Relaxed surfaces of Zr2SSe2 (Fddd)

Miller indices refer to the conventional cell with roughly a = 10.7 Å, b = 7.6 Å, c = 22.7 Å. A slab's termination, or an adsorbate's site, needn't be the most stable one. Unless it was free, the lattice is the bulk crystal's, which may come from another functional.

A (100) slab (8 S, 16 Se and 16 Zr atoms), relaxed in r2SCAN with the first 20 atoms held:
40
Lattice="7.6594 0 0 -3.8297 11.2502 0 0 0 23.0563" pbc="T T F"
Se 0.039 1.913 10.081
Se 3.791 9.337 10.081
Zr 5.745 0.028 10.238
Zr 5.745 3.744 10.238
S -0.097 5.625 10.238
S 3.927 5.625 10.238
Zr -1.915 7.507 10.238
Zr -1.915 11.222 10.238
Se 3.791 1.913 10.394
Se 0.039 9.337 10.394
Se 1.953 3.712 12.662
Se 1.876 7.538 12.662
S 1.818 0 12.819
S 5.842 0 12.819
Zr 0 1.881 12.819
Zr 0 5.597 12.819
Zr 3.83 5.654 12.819
Zr 3.83 9.369 12.819
Se 5.706 3.712 12.975
Se -1.876 7.538 12.975
Se 1.993 3.818 7.207
Se 1.836 7.432 7.207
Se 5.749 3.726 7.377
Se -1.919 7.524 7.377
S 5.532 0.018 7.643
S -1.702 11.232 7.643
Zr 3.812 1.896 7.833
Zr -0.033 5.604 7.834
Zr 3.862 5.646 7.834
Zr 0.018 9.354 7.833
Zr 5.777 0.021 15.222
Zr 1.933 3.729 15.223
Zr 1.897 7.521 15.223
Zr -1.948 11.229 15.222
S 0.213 5.607 15.414
S 3.617 5.643 15.414
Se -0.004 1.899 15.68
Se 3.834 9.351 15.68
Se 3.751 1.807 15.849
Se 0.079 9.443 15.849

A (013) slab (16 S, 32 Se and 32 Zr atoms), relaxed in r2SCAN with the first 40 atoms held:
80
Lattice="10.3238 0 0 0 16.08 0 0 0 23.174" pbc="T T F"
Se 7.586 1.366 10.248
Se 5.319 3.938 10.247
Zr 2.581 3.987 10.243
Se 10.167 3.993 10.193
Zr 5.162 6.652 10.227
S 7.743 6.741 10.179
Se 0.157 9.406 10.248
Se 2.424 11.978 10.247
Zr 5.162 12.027 10.243
Se 7.9 12.033 10.193
Zr 2.581 14.692 10.227
S 0 14.781 10.179
Zr 0 1.316 10.252
Se 2.738 1.311 10.302
S 2.581 6.603 10.315
Zr 0 6.692 10.268
Se 5.005 9.351 10.302
Zr 7.743 9.356 10.252
S 5.162 14.642 10.315
Zr 7.743 14.732 10.268
Se 0.157 1.201 12.926
Se 5.005 1.256 12.872
Zr 7.743 1.251 12.922
Zr 0 3.916 12.906
S 2.581 4.005 12.859
Zr 5.162 3.955 12.947
Zr 2.581 6.62 12.931
Se 5.319 6.67 12.927
Se 7.586 9.241 12.926
Zr 0 9.291 12.922
Se 2.738 9.296 12.872
Zr 2.581 11.995 12.947
S 5.162 12.045 12.859
Zr 7.743 11.956 12.906
Se 2.424 14.71 12.927
Zr 5.162 14.66 12.931
S 7.743 3.866 12.995
Se 10.167 6.615 12.981
S 0 11.906 12.995
Se 7.9 14.655 12.981
Se 7.744 4.054 6.992
Se 10.322 12.094 6.992
S 5.218 1.511 7.253
S 2.524 9.551 7.253
Se 4.959 6.653 7.356
Se 0.012 6.79 7.444
Se 2.784 14.693 7.356
Se 7.731 14.829 7.444
S 0.066 1.265 7.546
Se 2.522 3.897 7.482
S 7.677 9.305 7.546
Se 5.22 11.937 7.482
Zr 7.809 1.36 7.747
Zr 5.181 4.012 7.734
Zr 10.258 9.4 7.747
Zr 2.562 12.052 7.734
Zr 2.652 1.241 7.758
Zr 7.661 6.721 7.762
Zr 5.091 9.281 7.758
Zr 0.082 14.761 7.762
Zr 10.258 1.207 15.427
Zr 5.091 1.327 15.416
Zr 7.661 3.886 15.412
Zr 5.181 6.596 15.44
Zr 7.809 9.247 15.427
Zr 2.652 9.367 15.416
Zr 0.082 11.926 15.412
Zr 2.562 14.636 15.44
S 7.677 1.302 15.628
S 0.066 9.342 15.628
Se 0.012 3.818 15.73
Se 2.522 6.71 15.692
Se 7.731 11.858 15.73
Se 5.22 14.75 15.692
Se 4.959 3.955 15.818
Se 2.784 11.995 15.818
S 2.524 1.057 15.921
S 5.218 9.097 15.921
Se 7.744 6.553 16.182
Se 10.322 14.593 16.182

A (111) slab (8 S, 16 Se and 16 Zr atoms), relaxed in r2SCAN:
40
Lattice="6.4274 0 0 -2.2819 11.6631 0 0 0 27.221" pbc="T T F"
Se 2.228 4.526 7.328
S 1.681 8.129 8.57
Zr 2.786 2.519 8.838
Se -1.385 10.018 8.763
Se 4.05 0.237 9.061
Zr 2.526 5.932 9.49
S 0.699 2.017 9.992
Zr -0.294 8.064 10.13
Zr 2.869 9.748 10.278
Se 4.131 4.01 10.46
Zr -0.345 11.58 10.857
Se 0.508 5.614 11.053
S 3.85 7.456 11.196
Zr 4.904 1.568 11.321
Zr 1.897 3.357 11.913
Se 0.743 9.36 12.059
Se 3.853 11.001 12.377
S 2.981 1.193 12.865
Zr 1.895 7.014 13.033
Se -0.366 3.041 13.398
Se 3.161 4.818 13.823
Zr 0.901 0.845 14.188
S -0.186 6.666 14.356
Se 3.088 8.521 14.844
Se -0.229 10.163 15.162
Zr 0.898 4.502 15.308
Zr 4.319 6.291 15.9
S 5.372 0.403 16.025
Se 2.287 2.246 16.168
Zr 0.858 7.943 16.364
Se 5.091 3.849 16.761
Zr 4.072 9.774 16.943
Zr 0.808 11.459 17.091
S 2.096 5.842 17.23
Zr 0.269 1.927 17.731
Se -1.254 7.622 18.16
Zr 0.01 5.34 18.383
Se 1.899 9.505 18.458
S -1.167 11.393 18.651
Se 0.567 3.333 19.893
